Relaxed structures: AlAs0.75P0.25/MgS on GaAs(110)

Each layer is strained to the substrate's lattice, and an alloy is one quasirandom cell.

A superlattice of the two layers (Al32As24Mg32P8S32), relaxed in r2SCAN:
128
Lattice="7.9917 0 0 0 11.302 0 0 0 31.7631" pbc="T T T"
Al 3.999 0.101 1.026
Al 7.987 0.104 1.011
As 1.996 4.366 0.964
As 5.995 4.364 0.99
Al 3.996 5.738 1.01
Al 7.991 5.742 1.018
As 1.997 10.026 0.982
As 5.994 10.024 0.964
As 4.005 1.597 2.98
As 7.981 1.598 2.959
Al 1.999 3.012 2.985
Al 5.992 3.05 3.041
As 4.002 7.219 2.961
As 7.984 7.22 2.977
Al 2.001 8.642 2.986
Al 5.99 8.654 2.972
Al 0 0.142 4.945
Al 3.996 0.181 4.999
As 2.005 4.419 4.987
P 5.985 4.419 4.997
Al 4.037 5.812 4.989
Al 7.949 5.798 5.003
As 2.007 10.038 4.991
As 5.984 10.038 4.987
P 4.005 1.589 6.922
As 7.984 1.591 6.913
Al 2.041 2.951 6.941
Al 5.952 2.987 6.906
P 4.002 7.218 6.918
P 7.985 7.217 6.921
Al 1.998 8.554 6.94
Al 5.994 8.562 6.944
Al 4.002 0.191 8.856
Al 7.986 0.156 8.894
As 2.004 4.414 8.905
As 5.988 4.413 8.906
Al 3.998 5.842 8.86
Al 7.99 5.834 8.856
As 2.007 10.042 8.903
As 5.985 10.042 8.903
As 4.004 1.589 10.883
As 7.983 1.588 10.889
Al 1.999 3.004 10.914
Al 5.992 3.039 10.948
As 4.002 7.215 10.888
As 7.986 7.217 10.887
Al 2.005 8.637 10.918
Al 5.987 8.646 10.913
Al 0 0.163 12.882
Al 3.996 0.199 12.907
As 2.002 4.421 12.923
P 5.989 4.418 12.912
Al 4.038 5.813 12.902
Al 7.949 5.809 12.907
As 2.007 10.05 12.925
As 5.986 10.05 12.927
P 4.007 1.576 14.825
Al 2.037 2.881 14.823
Al 5.957 2.921 14.772
P 4.004 7.19 14.822
P 7.984 7.191 14.824
Al 1.999 8.474 14.805
Al 5.993 8.489 14.82
As 7.982 1.558 14.867
Mg 0.002 5.58 16.746
Mg 3.999 11.232 16.728
S 2.01 4.125 16.793
S 5.982 4.133 16.764
Mg 3.995 5.6 16.759
S 2.011 9.734 16.771
S 5.981 9.737 16.787
Mg 7.99 11.18 16.8
S 0 1.249 18.829
S 3.997 1.246 18.798
Mg 2 2.651 18.777
Mg 5.993 2.654 18.755
S 0.002 6.902 18.812
S 3.995 6.905 18.828
Mg 2 8.303 18.786
Mg 5.992 8.298 18.792
S 1.997 4.071 20.769
S 5.994 4.069 20.757
Mg 0 5.481 20.793
Mg 3.996 5.477 20.8
S 1.998 9.73 20.771
S 5.994 9.728 20.774
Mg -0.001 11.138 20.81
Mg 3.997 11.139 20.789
S 0 1.254 22.795
S 3.996 1.251 22.782
Mg 1.998 2.661 22.765
Mg 5.993 2.663 22.76
S 0 6.9 22.783
S 3.996 6.9 22.786
Mg 1.998 8.311 22.764
Mg 5.993 8.311 22.766
S 1.998 4.079 24.754
S 5.993 4.077 24.754
Mg 0 5.488 24.778
Mg 3.996 5.487 24.78
S 1.998 9.728 24.755
S 5.993 9.729 24.755
Mg 0 11.138 24.783
Mg 3.996 11.14 24.777
Mg 1.998 2.658 26.739
Mg 5.993 2.661 26.745
Mg 1.998 8.308 26.741
Mg 5.993 8.308 26.739
S 3.996 1.249 26.778
S -0.001 1.251 26.778
S 0 6.899 26.778
S 3.996 6.899 26.778
S 1.998 4.083 28.714
S 5.994 4.081 28.726
S 1.999 9.732 28.718
S 5.993 9.732 28.714
Mg 0 5.481 28.775
Mg 3.996 5.48 28.773
Mg 0 11.129 28.769
Mg 3.996 11.132 28.775
S 0 1.288 30.764
S 3.995 1.288 30.776
Mg 1.997 2.738 30.754
Mg 5.994 2.739 30.772
S 0.001 6.941 30.775
S 3.995 6.94 30.771
Mg 1.998 8.397 30.765
Mg 5.993 8.391 30.756
